Relaxed structures: I4/mmm XeF2(101) on Fm-3m Xe(100)

9 cells of XeF2(101) on 8 of Xe(100), with [010] along [010]; the film is strained by +0.2% and −0.8% in the plane and −0.6% along its normal. The learned potential PET-MAD placed the film on the substrate, for up to three pairs of terminations. DFT then relaxed up to 6 Å on each side of the interface, with the rest of the substrate held and the rest of the film rigid, and the same atoms of each slab alone.

The interface (108 F and 102 Xe atoms), relaxed in r2SCAN+rVV10:
210
Lattice="-8.6563 8.6563 0 -4.3282 -12.9845 0 0 0 51.84" pbc="T T F"
Xe -6.515 -6.486 6.515
Xe -2.187 -6.486 6.515
Xe -10.844 -2.158 6.515
Xe -6.515 -2.158 6.515
Xe -2.187 -2.158 6.515
Xe -6.515 2.17 6.515
Xe -2.187 2.17 6.515
Xe -6.515 6.498 6.515
Xe -4.339 -8.661 9.674
Xe -8.668 -4.333 9.674
Xe -4.339 -4.333 9.674
Xe -8.668 -0.005 9.674
Xe -4.339 -0.005 9.674
Xe -0.011 -0.005 9.674
Xe -8.668 4.323 9.674
Xe -4.339 4.323 9.674
Xe -6.492 -6.492 12.793
Xe -2.164 -6.492 12.793
Xe -10.82 -2.164 12.793
Xe -6.492 -2.164 12.793
Xe -2.164 -2.164 12.793
Xe -6.492 2.164 12.793
Xe -2.164 2.164 12.793
Xe -6.492 6.492 12.793
Xe -4.328 -8.656 15.854
Xe -8.656 -4.328 15.854
Xe -4.328 -4.328 15.854
Xe -8.656 0 15.854
Xe -4.328 0 15.854
Xe 0 0 15.854
Xe -8.656 4.328 15.854
Xe -4.328 4.328 15.854
Xe -6.492 -2.107 18.929
Xe -10.768 2.178 18.93
Xe -10.75 -2.111 19.04
Xe -6.483 -10.765 19.064
Xe -6.483 -6.58 19.059
Xe -6.421 2.128 19.14
Xe -6.486 6.44 19.102
Xe -2.197 -2.095 19.155
Xe -8.882 4.085 22.217
Xe -8.156 -8.737 22.347
Xe -3.831 -8.2 22.277
Xe -8.852 -4.598 22.305
Xe -4.64 -4.056 22.301
Xe -8.382 -0.35 22.295
Xe -4.404 -12.557 22.43
Xe -4.197 0.036 22.475
F -6.301 -2.015 25.118
F -4.884 -9.257 25.201
F -7.715 -6.342 25.229
F -10.631 -3.427 25.215
F -1.937 -0.615 25.179
F -4.899 2.354 25.185
F -3.316 -4.954 25.26
F -9.239 0.97 25.265
F -7.699 5.241 25.312
Xe -6.106 -10.48 26.209
Xe -4.598 -6.146 26.233
Xe -11.837 -4.653 26.242
Xe -7.512 -3.226 26.164
Xe -3.184 -1.816 26.188
Xe -10.428 -0.316 26.237
Xe -6.099 1.103 26.194
Xe -8.939 -7.548 26.259
Xe -8.928 4.011 26.311
F -5.864 -7.357 27.229
F -8.729 -4.442 27.213
F -4.433 -3.028 27.204
F -11.642 -1.58 27.231
F -7.313 -0.145 27.209
F -3.015 1.269 27.214
F -10.16 2.782 27.325
F -5.835 4.211 27.29
F -8.734 7.109 27.275
F -4.817 -12.044 28.801
F -7.674 -9.187 28.802
F -3.358 -7.726 28.81
F -10.569 -6.281 28.816
F -6.247 -4.848 28.795
F -1.931 -3.377 28.815
F -9.134 -1.96 28.794
F -4.81 -0.523 28.783
F -7.663 2.358 28.817
Xe -4.574 -8.95 29.848
Xe -7.462 -6.068 29.839
Xe -3.137 -4.614 29.849
Xe -10.345 -3.184 29.838
Xe -6.021 -1.743 29.831
Xe -1.694 -0.293 29.842
Xe -8.892 1.14 29.849
Xe -4.57 2.584 29.843
Xe -7.457 5.477 29.85
F -5.786 -10.174 30.887
F -8.671 -7.289 30.887
F -4.343 -5.846 30.887
F -11.557 -4.403 30.887
F -7.229 -2.96 30.887
F -2.901 -1.518 30.887
F -10.114 -0.075 30.887
F -5.786 1.368 30.887
F -8.671 4.253 30.887
F -6.172 -7.596 32.444
F -9.057 -4.711 32.444
F -4.729 -3.268 32.444
F -11.943 -1.825 32.444
F -7.614 -0.382 32.444
F -3.286 1.06 32.444
F -10.5 2.503 32.444
F -6.172 3.946 32.444
F -9.057 6.831 32.444
Xe -4.526 -11.757 33.424
Xe -7.412 -8.871 33.424
Xe -3.084 -7.429 33.424
Xe -10.297 -5.986 33.424
Xe -5.969 -4.543 33.424
Xe -1.641 -3.1 33.424
Xe -8.854 -1.658 33.424
Xe -4.526 -0.215 33.424
Xe -7.412 2.671 33.424
F -4.314 -8.702 34.415
F -7.199 -5.817 34.415
F -2.871 -4.374 34.415
F -10.085 -2.931 34.415
F -5.757 -1.488 34.415
F -1.428 -0.046 34.415
F -8.642 1.397 34.415
F -4.314 2.84 34.415
F -7.199 5.725 34.415
F -6.142 -10.452 35.972
F -9.028 -7.567 35.972
F -4.699 -6.124 35.972
F -11.913 -4.681 35.972
F -7.585 -3.238 35.972
F -3.257 -1.796 35.972
F -10.47 -0.353 35.972
F -6.142 1.09 35.972
F -9.028 3.975 35.972
Xe -5.94 -7.399 36.952
Xe -8.825 -4.514 36.952
Xe -4.497 -3.071 36.952
Xe -11.711 -1.628 36.952
Xe -7.382 -0.186 36.952
Xe -3.054 1.257 36.952
Xe -10.268 2.7 36.952
Xe -5.94 4.143 36.952
Xe -8.825 7.028 36.952
F -4.285 -11.558 37.943
F -7.17 -8.673 37.943
F -2.842 -7.23 37.943
F -10.055 -5.787 37.943
F -5.727 -4.344 37.943
F -1.399 -2.902 37.943
F -8.613 -1.459 37.943
F -4.285 -0.016 37.943
F -7.17 2.869 37.943
F -4.67 -8.98 39.5
F -7.556 -6.095 39.5
F -3.227 -4.652 39.5
F -10.441 -3.209 39.5
F -6.113 -1.766 39.5
F -1.785 -0.324 39.5
F -8.998 1.119 39.5
F -4.67 2.562 39.5
F -7.556 5.447 39.5
Xe -5.894 -10.205 40.55
Xe -8.779 -7.319 40.55
Xe -4.451 -5.877 40.55
Xe -11.665 -4.434 40.55
Xe -7.337 -2.991 40.55
Xe -3.008 -1.548 40.55
Xe -10.222 -0.106 40.55
Xe -5.894 1.337 40.55
Xe -8.779 4.222 40.55
F -5.667 -7.102 41.619
F -8.553 -4.217 41.619
F -4.224 -2.774 41.619
F -11.438 -1.331 41.619
F -7.11 0.111 41.619
F -2.782 1.554 41.619
F -9.995 2.997 41.619
F -5.667 4.439 41.619
F -8.553 7.325 41.619
F -4.529 -11.742 43.144
F -7.415 -8.857 43.144
F -3.087 -7.414 43.144
F -10.3 -5.972 43.144
F -5.972 -4.529 43.144
F -1.644 -3.086 43.144
F -8.857 -1.643 43.144
F -4.529 -0.201 43.144
F -7.415 2.685 43.144
Xe -4.324 -8.645 44.183
Xe -7.209 -5.76 44.183
Xe -2.881 -4.317 44.183
Xe -10.094 -2.874 44.183
Xe -5.766 -1.431 44.183
Xe -1.438 0.011 44.183
Xe -8.652 1.454 44.183
Xe -4.324 2.897 44.183
Xe -7.209 5.782 44.183
F -5.537 -9.86 45.246
F -8.423 -6.975 45.246
F -4.095 -5.532 45.246
F -11.308 -4.089 45.246
F -6.98 -2.646 45.246
F -2.652 -1.204 45.246
F -9.866 0.239 45.246
F -5.537 1.682 45.246
F -8.423 4.567 45.246

The strained slab of I4/mmm XeF2(101) alone (108 F and 54 Xe atoms), relaxed in r2SCAN+rVV10:
162
Lattice="-8.6563 8.6563 0 -4.3282 -12.9845 0 0 0 33.6" pbc="T T F"
F -4.873 -9.24 6.797
F -7.764 -6.352 6.81
F -3.436 -4.922 6.804
F -10.644 -3.473 6.803
F -6.31 -2.037 6.806
F -1.99 -0.582 6.799
F -9.2 0.857 6.802
F -4.867 2.296 6.802
F -7.755 5.182 6.81
Xe -6.091 -10.457 7.82
Xe -8.983 -7.568 7.833
Xe -4.656 -6.142 7.82
Xe -11.865 -4.69 7.823
Xe -7.532 -3.253 7.826
Xe -3.208 -1.803 7.818
Xe -10.42 -0.36 7.824
Xe -6.088 1.079 7.823
Xe -8.977 3.965 7.83
F -5.887 -7.364 8.849
F -4.439 -3.025 8.847
F -11.65 -1.589 8.846
F -7.316 -0.148 8.849
F -2.994 1.304 8.845
F -8.759 -4.48 8.853
F -10.206 2.737 8.855
F -5.883 4.19 8.861
F -8.766 7.069 8.851
F -4.784 -12.028 10.417
F -7.678 -9.146 10.402
F -3.332 -7.704 10.418
F -10.557 -6.261 10.41
F -6.234 -4.815 10.408
F -1.896 -3.373 10.411
F -9.118 -1.928 10.405
F -4.787 -0.494 10.403
F -7.673 2.403 10.41
Xe -4.55 -8.918 11.461
Xe -7.442 -6.032 11.457
Xe -3.108 -4.59 11.457
Xe -10.328 -3.147 11.453
Xe -5.996 -1.707 11.455
Xe -1.669 -0.258 11.462
Xe -8.883 1.179 11.452
Xe -4.559 2.624 11.453
Xe -7.441 5.511 11.46
F -5.769 -10.134 12.507
F -8.654 -7.249 12.507
F -4.326 -5.806 12.507
F -11.54 -4.364 12.507
F -7.211 -2.921 12.507
F -2.883 -1.478 12.507
F -10.097 -0.035 12.507
F -5.769 1.407 12.507
F -8.654 4.293 12.507
F -6.154 -7.556 14.064
F -9.04 -4.671 14.064
F -4.712 -3.228 14.064
F -11.925 -1.786 14.064
F -7.597 -0.343 14.064
F -3.269 1.1 14.064
F -10.482 2.543 14.064
F -6.154 3.985 14.064
F -9.04 6.871 14.064
Xe -4.509 -11.717 15.043
Xe -7.394 -8.832 15.043
Xe -3.066 -7.389 15.043
Xe -10.28 -5.946 15.043
Xe -5.952 -4.503 15.043
Xe -1.624 -3.061 15.043
Xe -8.837 -1.618 15.043
Xe -4.509 -0.175 15.043
Xe -7.394 2.71 15.043
F -4.296 -8.662 16.035
F -7.182 -5.777 16.035
F -2.854 -4.334 16.035
F -10.067 -2.891 16.035
F -5.739 -1.449 16.035
F -1.411 -0.006 16.035
F -8.625 1.437 16.035
F -4.296 2.879 16.035
F -7.182 5.765 16.035
F -6.125 -10.412 17.591
F -9.01 -7.527 17.591
F -4.682 -6.084 17.591
F -11.896 -4.642 17.591
F -7.568 -3.199 17.591
F -3.24 -1.756 17.591
F -10.453 -0.313 17.591
F -6.125 1.129 17.591
F -9.01 4.015 17.591
Xe -5.922 -7.36 18.571
Xe -8.808 -4.474 18.571
Xe -4.48 -3.031 18.571
Xe -11.693 -1.589 18.571
Xe -7.365 -0.146 18.571
Xe -3.037 1.297 18.571
Xe -10.251 2.74 18.571
Xe -5.922 4.182 18.571
Xe -8.808 7.068 18.571
F -4.267 -11.518 19.562
F -7.153 -8.633 19.562
F -2.824 -7.19 19.562
F -10.038 -5.748 19.562
F -5.71 -4.305 19.562
F -1.382 -2.862 19.562
F -8.595 -1.419 19.562
F -4.267 0.023 19.562
F -7.153 2.909 19.562
F -4.653 -8.94 21.119
F -7.538 -6.055 21.119
F -3.21 -4.612 21.119
F -10.424 -3.169 21.119
F -6.096 -1.727 21.119
F -1.767 -0.284 21.119
F -8.981 1.159 21.119
F -4.653 2.601 21.119
F -7.538 5.487 21.119
Xe -5.877 -10.165 22.17
Xe -8.762 -7.28 22.17
Xe -4.434 -5.837 22.17
Xe -11.648 -4.394 22.17
Xe -7.319 -2.952 22.17
Xe -2.991 -1.509 22.17
Xe -10.205 -0.066 22.17
Xe -5.877 1.377 22.17
Xe -8.762 4.262 22.17
F -5.65 -7.063 23.239
F -8.535 -4.177 23.239
F -4.207 -2.734 23.239
F -11.421 -1.292 23.239
F -7.093 0.151 23.239
F -2.764 1.594 23.239
F -9.978 3.036 23.239
F -5.65 4.479 23.239
F -8.535 7.365 23.239
F -4.512 -11.703 24.763
F -7.397 -8.817 24.763
F -3.069 -7.375 24.763
F -10.283 -5.932 24.763
F -5.955 -4.489 24.763
F -1.627 -3.047 24.763
F -8.84 -1.604 24.763
F -4.512 -0.161 24.763
F -7.397 2.724 24.763
Xe -4.306 -8.605 25.803
Xe -7.192 -5.72 25.803
Xe -2.864 -4.277 25.803
Xe -10.077 -2.835 25.803
Xe -5.749 -1.392 25.803
Xe -1.421 0.051 25.803
Xe -8.634 1.494 25.803
Xe -4.306 2.936 25.803
Xe -7.192 5.822 25.803
F -5.52 -9.82 26.865
F -8.405 -6.935 26.865
F -4.077 -5.492 26.865
F -11.291 -4.05 26.865
F -6.963 -2.607 26.865
F -2.635 -1.164 26.865
F -9.848 0.279 26.865
F -5.52 1.721 26.865
F -8.406 4.607 26.865
